Relaxed structures: P42/mnm Ti2N(110) on P63/mmc AlTi4N3(0001)

3 cells of Ti2N(110) on 8 of AlTi4N3(0001), with [001] along [11-20]; the film is strained by −1.4% and −1.5% in the plane and +0.9% along its normal. The learned potential PET-MAD placed the film on the substrate, for up to three pairs of terminations. DFT then relaxed up to 6 Å on each side of the interface, with the rest of the substrate held and the rest of the film rigid, and the same atoms of each slab alone.

The interface (8 Al, 48 N and 80 Ti atoms), relaxed in r2SCAN+rVV10:
136
Lattice="2.9785 0 0 0 20.6355 0 0 0 38.4" pbc="T T F"
Al 1.485 0.855 7.113
Al 2.974 3.435 7.113
Al 1.485 6.014 7.113
Al 2.974 8.594 7.113
Al 1.485 11.173 7.113
Al 2.974 13.752 7.113
Al 1.485 16.332 7.113
Al 2.974 18.911 7.113
Ti 2.974 -0.001 9.334
Ti 1.485 2.578 9.334
Ti 2.974 5.158 9.334
Ti 1.485 7.737 9.334
Ti 2.974 10.316 9.334
Ti 1.485 12.896 9.334
Ti 2.974 15.475 9.334
Ti 1.485 18.055 9.334
N 2.975 1.719 10.487
N 1.486 4.298 10.487
N 2.975 6.878 10.487
N 1.486 9.457 10.487
N 2.975 12.037 10.487
N 1.486 14.616 10.487
N 2.975 17.196 10.487
N 1.486 19.775 10.487
Ti 1.482 0.859 11.683
Ti 2.972 3.438 11.683
Ti 1.482 6.018 11.683
Ti 2.972 8.597 11.683
Ti 1.482 11.177 11.683
Ti 2.972 13.756 11.683
Ti 1.482 16.335 11.683
Ti 2.972 18.915 11.683
N 2.972 0.012 12.926
N 1.483 2.583 12.945
N 2.973 5.153 12.941
N 1.485 7.732 12.919
N 2.973 10.323 12.918
N 1.484 12.902 12.925
N 2.973 15.469 12.926
N 1.484 18.061 12.907
Ti 2.972 1.736 14.225
Ti 1.486 4.295 14.225
Ti 2.974 6.881 14.198
Ti 1.485 9.442 14.159
Ti 2.973 12.057 14.189
Ti 1.487 14.609 14.191
Ti 2.973 17.205 14.163
Ti 1.482 19.771 14.17
N 1.486 11.185 15.35
N 1.482 0.846 15.408
N 2.971 3.454 15.426
N 1.488 6.038 15.425
N 2.974 8.591 15.373
N 2.974 13.749 15.407
N 1.487 16.337 15.364
N 2.971 18.91 15.361
Ti 0 10.309 16.45
Ti 1.485 7.778 16.53
Ti 0.003 15.491 16.519
Ti 1.48 18.054 16.477
Ti 2.972 20.6 16.517
Ti 1.474 2.566 16.614
Ti 0.006 5.233 16.589
Ti 1.481 12.874 16.594
Ti 2.939 11.399 18.736
Ti 2.945 17.231 18.689
Ti 2.928 3.775 18.807
Ti 2.944 7.279 19.086
Ti 2.934 0.884 19.155
Ti 2.916 14.251 19.231
N 1.445 0.554 20.515
N 1.45 7.406 20.491
Ti 1.449 9.476 20.524
Ti 1.446 19.132 20.457
N 1.435 14.315 20.633
Ti 1.445 5.375 20.747
N 2.936 10.844 20.701
N 2.935 17.755 20.672
N 2.935 3.998 20.813
Ti 1.445 12.281 20.817
Ti 1.445 16.341 20.826
Ti 1.446 2.585 20.866
Ti 2.934 0.464 22.038
Ti 2.936 7.474 22.024
Ti 2.931 14.302 22.117
Ti 2.934 10.82 22.75
Ti 2.934 17.844 22.733
Ti 2.934 4.043 22.809
N 2.933 0.568 24.166
Ti 1.444 1.962 24.166
N 1.444 4.007 24.165
Ti 1.444 6.053 24.165
N 2.933 7.446 24.166
Ti 1.444 8.84 24.166
N 1.444 10.886 24.165
Ti 1.444 12.931 24.165
N 2.933 14.325 24.166
Ti 1.444 15.719 24.166
N 1.444 17.764 24.165
Ti 1.444 19.81 24.165
Ti 2.933 4.008 25.601
Ti 2.933 10.886 25.601
Ti 2.933 17.765 25.601
Ti 2.933 0.568 26.249
Ti 2.933 7.446 26.249
Ti 2.933 14.325 26.249
N 1.444 0.563 27.658
Ti 1.444 2.603 27.652
N 2.932 4.005 27.67
Ti 1.444 5.404 27.651
N 1.444 7.442 27.658
Ti 1.444 9.482 27.652
N 2.932 10.883 27.67
Ti 1.444 12.282 27.651
N 1.444 14.32 27.658
Ti 1.444 16.36 27.652
N 2.932 17.762 27.67
Ti 1.444 19.161 27.651
Ti 2.933 0.564 29.098
Ti 2.933 7.442 29.098
Ti 2.933 14.321 29.098
Ti 2.933 4.004 29.751
Ti 2.933 10.883 29.751
Ti 2.933 17.761 29.751
Ti 1.443 1.968 31.048
Ti 1.444 6.035 31.047
Ti 1.443 8.847 31.048
Ti 1.444 12.913 31.047
Ti 1.443 15.725 31.048
Ti 1.444 19.792 31.047
N 1.442 4 31.057
N 1.442 10.879 31.057
N 1.442 17.757 31.057
N 2.93 0.563 31.273
N 2.93 7.441 31.273
N 2.93 14.32 31.273

The strained slab of P42/mnm Ti2N(110) alone (24 N and 48 Ti atoms), relaxed in r2SCAN+rVV10:
72
Lattice="2.9785 0 0 0 20.6355 0 0 0 25.6" pbc="T T F"
Ti 0.202 4.329 6.543
Ti 0.202 11.208 6.543
Ti 0.202 18.086 6.543
Ti 0.202 0.89 7.046
Ti 0.202 7.768 7.046
Ti 0.202 14.647 7.046
N 1.691 0.89 8.374
N 1.691 7.769 8.374
N 1.691 14.647 8.374
Ti 1.691 2.93 8.463
N 0.202 4.33 8.523
Ti 1.691 5.729 8.463
Ti 1.691 9.809 8.463
N 0.202 11.208 8.523
Ti 1.691 12.608 8.463
Ti 1.691 16.687 8.463
N 0.202 18.087 8.523
Ti 1.691 19.486 8.463
Ti 0.202 0.891 9.873
Ti 0.202 7.769 9.873
Ti 0.202 14.648 9.873
Ti 0.202 4.329 10.553
Ti 0.202 11.208 10.553
Ti 0.202 18.086 10.553
N 0.202 0.89 11.964
Ti 1.691 2.284 11.964
N 1.691 4.329 11.963
Ti 1.692 6.375 11.963
N 0.202 7.769 11.964
Ti 1.691 9.162 11.964
N 1.691 11.208 11.963
Ti 1.692 13.254 11.963
N 0.202 14.647 11.964
Ti 1.691 16.041 11.964
N 1.691 18.086 11.963
Ti 1.692 20.132 11.963
Ti 0.202 4.33 13.399
Ti 0.202 11.208 13.399
Ti 0.202 18.087 13.399
Ti 0.202 0.89 14.047
Ti 0.202 7.769 14.047
Ti 0.202 14.647 14.047
Ti 1.691 5.726 15.449
Ti 1.691 12.604 15.449
Ti 1.691 19.483 15.449
N 1.692 0.885 15.456
Ti 1.691 2.925 15.45
N 0.201 4.327 15.468
N 1.692 7.764 15.456
Ti 1.691 9.804 15.45
N 0.201 11.205 15.468
N 1.692 14.642 15.456
Ti 1.691 16.683 15.45
N 0.201 18.084 15.468
Ti 0.202 0.886 16.896
Ti 0.202 7.764 16.896
Ti 0.202 14.643 16.896
Ti 0.202 4.326 17.549
Ti 0.202 11.205 17.549
Ti 0.202 18.083 17.549
Ti 1.69 2.291 18.846
Ti 1.691 6.357 18.845
Ti 1.69 9.169 18.846
Ti 1.691 13.235 18.845
Ti 1.69 16.047 18.846
Ti 1.691 20.114 18.845
N 1.689 4.322 18.855
N 1.689 11.201 18.855
N 1.689 18.079 18.855
N 0.199 0.885 19.072
N 0.199 7.763 19.072
N 0.199 14.642 19.072

The interface (8 Al, 48 N and 80 Ti atoms), relaxed in r2SCAN+rVV10:
136
Lattice="2.9785 0 0 0 20.6355 0 0 0 38.4" pbc="T T F"
Al 1.485 0.855 7.26
Al 2.974 3.435 7.26
Al 1.485 6.014 7.26
Al 2.974 8.594 7.26
Al 1.485 11.173 7.26
Al 2.974 13.752 7.26
Al 1.485 16.332 7.26
Al 2.974 18.911 7.26
Ti 2.974 -0.001 9.481
Ti 1.485 2.578 9.481
Ti 2.974 5.158 9.481
Ti 1.485 7.737 9.481
Ti 2.974 10.316 9.481
Ti 1.485 12.896 9.481
Ti 2.974 15.475 9.481
Ti 1.485 18.055 9.481
N 2.975 1.719 10.634
N 1.486 4.298 10.634
N 2.975 6.878 10.634
N 1.486 9.457 10.634
N 2.975 12.037 10.634
N 1.486 14.616 10.634
N 2.975 17.196 10.634
N 1.486 19.775 10.634
Ti 1.482 0.859 11.829
Ti 2.972 3.438 11.829
Ti 1.482 6.018 11.829
Ti 2.972 8.597 11.829
Ti 1.482 11.177 11.829
Ti 2.972 13.756 11.829
Ti 1.482 16.335 11.829
Ti 2.972 18.915 11.829
N 1.484 2.571 13.047
N 1.484 12.92 13.05
N 2.973 5.172 13.079
N 1.484 7.739 13.112
N 2.973 10.316 13.085
N 2.973 15.503 13.057
N 1.484 18.042 13.082
N 2.973 20.601 13.066
Ti 2.974 1.677 14.266
Ti 1.485 4.29 14.311
Ti 2.973 12.047 14.279
Ti 1.484 14.68 14.301
Ti 2.974 6.869 14.403
Ti 1.485 9.47 14.395
Ti 2.973 17.177 14.369
Ti 1.484 19.745 14.363
N 1.485 0.756 15.471
N 2.974 3.381 15.458
N 1.485 11.245 15.501
N 2.974 13.832 15.455
N 1.485 5.991 15.572
N 2.974 8.626 15.618
N 1.484 16.353 15.553
N 2.974 18.917 15.579
Ti 1.485 2.442 16.506
Ti 1.485 13.073 16.528
Ti 2.975 5.01 16.707
Ti 2.975 10.512 16.731
Ti 1.484 18.08 16.7
Ti 1.485 7.779 16.821
Ti 2.974 15.426 16.794
Ti 2.975 0.092 16.859
N 1.487 14.511 18.243
N 1.488 1.021 18.332
N 2.978 18.084 18.646
Ti 1.49 3.124 18.891
N 0 4.515 18.85
N 1.489 7.753 18.881
N 0 11.003 18.855
Ti 1.49 12.394 18.912
Ti 1.489 5.832 19.028
Ti 1.489 9.678 19.014
Ti 1.489 16.63 18.962
Ti 1.489 19.516 18.972
Ti 0 14.595 19.949
Ti 0 0.914 19.977
Ti 0 7.764 20.34
Ti 0.001 4.376 20.925
Ti 0 11.113 20.926
Ti 0 18.074 20.852
Ti 1.49 16.005 22.126
Ti 1.49 20.137 22.14
N 0 0.878 22.18
Ti 1.49 2.247 22.198
Ti 1.49 13.255 22.17
N 0.001 14.624 22.159
N 1.49 4.294 22.321
Ti 1.49 6.349 22.328
Ti 1.49 9.148 22.339
N 1.49 11.203 22.322
N 1.49 18.071 22.294
N 0.001 7.749 22.362
Ti 0.001 4.312 23.714
Ti 0.001 11.19 23.714
Ti 0.001 18.069 23.714
Ti 0.001 0.872 24.361
Ti 0.001 7.751 24.361
Ti 0.001 14.629 24.361
N 1.49 0.872 25.797
Ti 1.49 2.918 25.797
N 0 4.311 25.797
Ti 1.49 5.705 25.797
N 1.49 7.751 25.797
Ti 1.49 9.796 25.797
N 0 11.19 25.797
Ti 1.49 12.584 25.797
N 1.49 14.629 25.797
Ti 1.49 16.675 25.797
N 0 18.069 25.797
Ti 1.49 19.462 25.797
Ti 0 0.873 27.195
Ti 0 7.752 27.195
Ti 0 14.63 27.195
Ti 2.978 4.313 27.882
Ti 2.978 11.191 27.882
Ti 2.978 18.07 27.882
N 2.978 0.871 29.227
Ti 1.489 2.268 29.249
N 2.978 7.749 29.227
Ti 1.489 9.147 29.249
N 2.978 14.628 29.227
Ti 1.489 16.025 29.249
Ti 1.49 6.35 29.253
Ti 1.49 13.229 29.253
Ti 1.49 20.108 29.253
N 1.489 4.308 29.379
N 1.489 11.187 29.379
N 1.489 18.065 29.379
Ti 2.978 4.307 30.721
Ti 2.978 11.185 30.721
Ti 2.978 18.064 30.721
Ti 2.974 0.869 31.232
Ti 2.974 7.748 31.232
Ti 2.974 14.626 31.232

The strained slab of P42/mnm Ti2N(110) alone (24 N and 48 Ti atoms), relaxed in r2SCAN+rVV10:
72
Lattice="2.9785 0 0 0 20.6355 0 0 0 25.6" pbc="T T F"
N 0.009 4.317 6.472
N 0.009 11.196 6.472
N 0.009 18.074 6.472
N 1.498 0.878 6.697
Ti 1.498 2.91 6.705
Ti 1.498 5.725 6.704
N 1.498 7.757 6.697
Ti 1.498 9.789 6.705
Ti 1.498 12.604 6.704
N 1.498 14.635 6.697
Ti 1.498 16.667 6.705
Ti 1.498 19.482 6.704
Ti 0.009 0.878 8.014
Ti 0.009 7.757 8.014
Ti 0.009 14.635 8.014
Ti 0.009 4.318 8.675
Ti 0.009 11.197 8.675
Ti 0.009 18.075 8.675
N 0.009 0.879 10.123
Ti 1.498 2.278 10.119
N 1.498 4.318 10.118
Ti 1.498 6.359 10.12
N 0.009 7.757 10.123
Ti 1.498 9.156 10.119
N 1.498 11.197 10.118
Ti 1.498 13.237 10.12
N 0.009 14.636 10.123
Ti 1.498 16.035 10.119
N 1.498 18.075 10.118
Ti 1.498 20.116 10.12
Ti 0.009 4.319 11.553
Ti 0.009 11.197 11.553
Ti 0.009 18.076 11.553
Ti 0.009 0.879 12.2
Ti 0.009 7.757 12.2
Ti 0.009 14.636 12.2
N 1.498 0.879 13.636
Ti 1.498 2.925 13.636
N 0.009 4.318 13.636
Ti 1.498 5.712 13.636
N 1.498 7.757 13.636
Ti 1.498 9.803 13.636
N 0.009 11.197 13.636
Ti 1.498 12.59 13.636
N 1.498 14.636 13.636
Ti 1.498 16.681 13.636
N 0.009 18.075 13.636
Ti 1.498 19.469 13.636
Ti 0.008 0.88 15.034
Ti 0.008 7.758 15.034
Ti 0.008 14.637 15.034
Ti 0.008 4.32 15.721
Ti 0.008 11.198 15.721
Ti 0.008 18.077 15.721
N 0.008 0.877 17.066
Ti 1.497 2.275 17.088
Ti 1.498 6.357 17.091
N 0.008 7.756 17.066
Ti 1.497 9.153 17.088
Ti 1.498 13.236 17.091
N 0.008 14.634 17.066
Ti 1.497 16.032 17.088
Ti 1.498 20.114 17.091
N 1.497 4.315 17.219
N 1.497 11.193 17.219
N 1.497 18.072 17.219
Ti 0.008 4.313 18.56
Ti 0.008 11.192 18.56
Ti 0.008 18.07 18.56
Ti 0.004 0.876 19.071
Ti 0.004 7.754 19.071
Ti 0.004 14.633 19.071

The interface (8 Al, 48 N and 80 Ti atoms), relaxed in r2SCAN+rVV10:
136
Lattice="2.9785 0 0 0 20.6355 0 0 0 38.4" pbc="T T F"
Al 1.485 0.855 6.972
Al 2.974 3.435 6.972
Al 1.485 6.014 6.972
Al 2.974 8.594 6.972
Al 1.485 11.173 6.972
Al 2.974 13.752 6.972
Al 1.485 16.332 6.972
Al 2.974 18.911 6.972
Ti 2.974 -0.001 9.193
Ti 1.485 2.578 9.193
Ti 2.974 5.158 9.193
Ti 1.485 7.737 9.193
Ti 2.974 10.316 9.193
Ti 1.485 12.896 9.193
Ti 2.974 15.475 9.193
Ti 1.485 18.055 9.193
N 2.975 1.719 10.346
N 1.486 4.298 10.346
N 2.975 6.878 10.346
N 1.486 9.457 10.346
N 2.975 12.037 10.346
N 1.486 14.616 10.346
N 2.975 17.196 10.346
N 1.486 19.775 10.346
Ti 1.482 0.859 11.541
Ti 2.972 3.438 11.541
Ti 1.482 6.018 11.541
Ti 2.972 8.597 11.541
Ti 1.482 11.177 11.541
Ti 2.972 13.756 11.541
Ti 1.482 16.335 11.541
Ti 2.972 18.915 11.541
N 2.932 0.016 12.776
N 1.469 2.576 12.794
N 0.011 5.164 12.778
N 1.52 7.733 12.786
N 0.028 10.312 12.779
N 1.499 12.906 12.784
N 2.957 15.464 12.798
N 1.444 18.061 12.769
Ti 1.519 4.287 14.024
Ti 1.543 9.438 14.036
Ti 0.02 12.04 14.034
Ti 2.905 17.185 14.014
Ti 1.411 19.814 14.024
Ti 2.943 1.721 14.083
Ti 0.059 6.9 14.07
Ti 1.459 14.617 14.106
N 0.006 3.444 15.235
N 1.58 6.052 15.247
N 1.559 11.187 15.181
N 2.847 18.972 15.176
N 1.405 0.85 15.311
N 0.101 8.54 15.285
N 2.96 13.768 15.322
N 1.399 16.307 15.267
Ti 1.298 18.072 16.22
Ti 0.121 5.208 16.328
Ti 0.138 10.272 16.252
Ti 1.451 2.599 16.412
Ti 1.488 12.865 16.43
Ti 2.874 15.536 16.533
Ti 2.823 20.589 16.468
Ti 1.673 7.722 16.592
Ti 2.044 11.098 18.441
Ti 2.039 4.199 18.455
Ti 2.32 17.86 18.481
Ti 0.522 6.323 19.378
Ti 0.655 13.257 19.397
Ti 0.648 2.1 19.541
N 2.009 7.676 19.506
Ti 0.773 20.029 19.51
N 2.209 0.733 19.612
Ti 0.53 9.046 19.552
N 2.196 14.567 19.701
N 0.574 4.213 19.791
N 0.576 11.161 19.773
N 0.79 17.985 19.797
Ti 0.742 15.906 19.854
Ti 2.083 4.253 21.157
Ti 2.082 11.156 21.154
Ti 2.237 18.04 21.2
Ti 2.078 7.599 21.728
Ti 2.164 0.721 21.77
Ti 2.158 14.428 21.814
N 0.661 0.753 23.183
Ti 0.635 2.795 23.213
N 2.118 4.185 23.227
N 0.616 7.623 23.151
Ti 0.623 9.664 23.183
N 2.117 11.047 23.227
N 0.658 14.482 23.22
Ti 0.68 16.54 23.188
N 2.171 17.935 23.243
Ti 0.623 5.593 23.252
Ti 0.635 12.448 23.292
Ti 0.681 19.352 23.273
Ti 2.136 0.745 24.647
Ti 2.136 7.624 24.647
Ti 2.136 14.502 24.647
Ti 2.136 4.184 25.295
Ti 2.136 11.062 25.295
Ti 2.136 17.941 25.295
N 2.135 0.743 26.717
Ti 0.646 2.136 26.707
N 0.646 4.179 26.708
Ti 0.646 6.225 26.712
N 2.135 7.621 26.717
Ti 0.646 9.015 26.707
N 0.646 11.057 26.708
Ti 0.646 13.103 26.712
N 2.135 14.499 26.717
Ti 0.646 15.893 26.707
N 0.646 17.936 26.708
Ti 0.646 19.982 26.712
Ti 2.135 4.181 28.131
Ti 2.135 11.059 28.131
Ti 2.135 17.938 28.131
Ti 2.135 0.743 28.794
Ti 2.135 7.621 28.794
Ti 2.135 14.5 28.794
N 0.646 0.741 30.236
Ti 0.647 2.806 30.179
Ti 0.647 5.553 30.167
N 0.646 7.62 30.236
Ti 0.647 9.684 30.179
Ti 0.647 12.431 30.167
N 0.646 14.498 30.236
Ti 0.647 16.563 30.179
Ti 0.647 19.31 30.167
N 2.135 4.178 30.271
N 2.135 11.056 30.271
N 2.135 17.935 30.271
Ti 2.135 0.733 31.556
Ti 2.135 7.611 31.556
Ti 2.135 14.489 31.556

The strained slab of P42/mnm Ti2N(110) alone (24 N and 48 Ti atoms), relaxed in r2SCAN+rVV10:
72
Lattice="2.9785 0 0 0 20.6355 0 0 0 26.88" pbc="T T F"
Ti 2.08 4.269 6.879
Ti 2.08 11.148 6.879
Ti 2.08 18.027 6.879
N 2.08 0.832 8.117
N 2.08 7.71 8.117
N 2.08 14.589 8.117
Ti 0.591 2.196 8.182
N 0.591 4.271 8.201
Ti 0.591 6.346 8.177
Ti 0.591 9.074 8.182
N 0.591 11.15 8.201
Ti 0.591 13.225 8.177
Ti 0.591 15.953 8.182
N 0.591 18.028 8.201
Ti 0.591 20.103 8.177
Ti 2.08 4.272 9.611
Ti 2.08 11.151 9.611
Ti 2.08 18.029 9.611
Ti 2.08 0.829 10.269
Ti 2.08 7.707 10.269
Ti 2.08 14.586 10.268
N 0.591 0.83 11.689
Ti 0.591 2.872 11.687
N 2.08 4.269 11.687
Ti 0.591 5.667 11.689
N 0.591 7.708 11.689
Ti 0.591 9.751 11.687
N 2.08 11.148 11.687
Ti 0.591 12.545 11.689
N 0.591 14.587 11.689
Ti 0.591 16.629 11.687
N 2.08 18.026 11.687
Ti 0.591 19.424 11.689
Ti 2.08 0.831 13.12
Ti 2.08 7.709 13.12
Ti 2.08 14.588 13.12
Ti 2.08 4.27 13.767
Ti 2.08 11.148 13.767
Ti 2.08 18.027 13.767
N 2.08 0.828 15.189
Ti 0.591 2.222 15.179
N 0.591 4.265 15.181
Ti 0.591 6.311 15.184
N 2.08 7.707 15.189
Ti 0.591 9.101 15.179
N 0.591 11.143 15.181
Ti 0.591 13.189 15.184
N 2.08 14.585 15.189
Ti 0.591 15.979 15.179
N 0.591 18.022 15.181
Ti 0.591 20.067 15.184
Ti 2.08 4.267 16.604
Ti 2.08 11.145 16.604
Ti 2.08 18.024 16.604
Ti 2.08 0.828 17.267
Ti 2.08 7.707 17.267
Ti 2.08 14.585 17.267
Ti 0.591 5.638 18.64
Ti 0.591 12.517 18.64
Ti 0.591 19.395 18.64
N 0.591 0.827 18.709
Ti 0.591 2.892 18.651
N 2.08 4.263 18.743
N 0.591 7.705 18.709
Ti 0.591 9.77 18.651
N 2.08 11.142 18.743
N 0.591 14.584 18.709
Ti 0.591 16.649 18.651
N 2.08 18.02 18.743
Ti 2.08 0.818 20.029
Ti 2.08 7.697 20.029
Ti 2.08 14.575 20.029
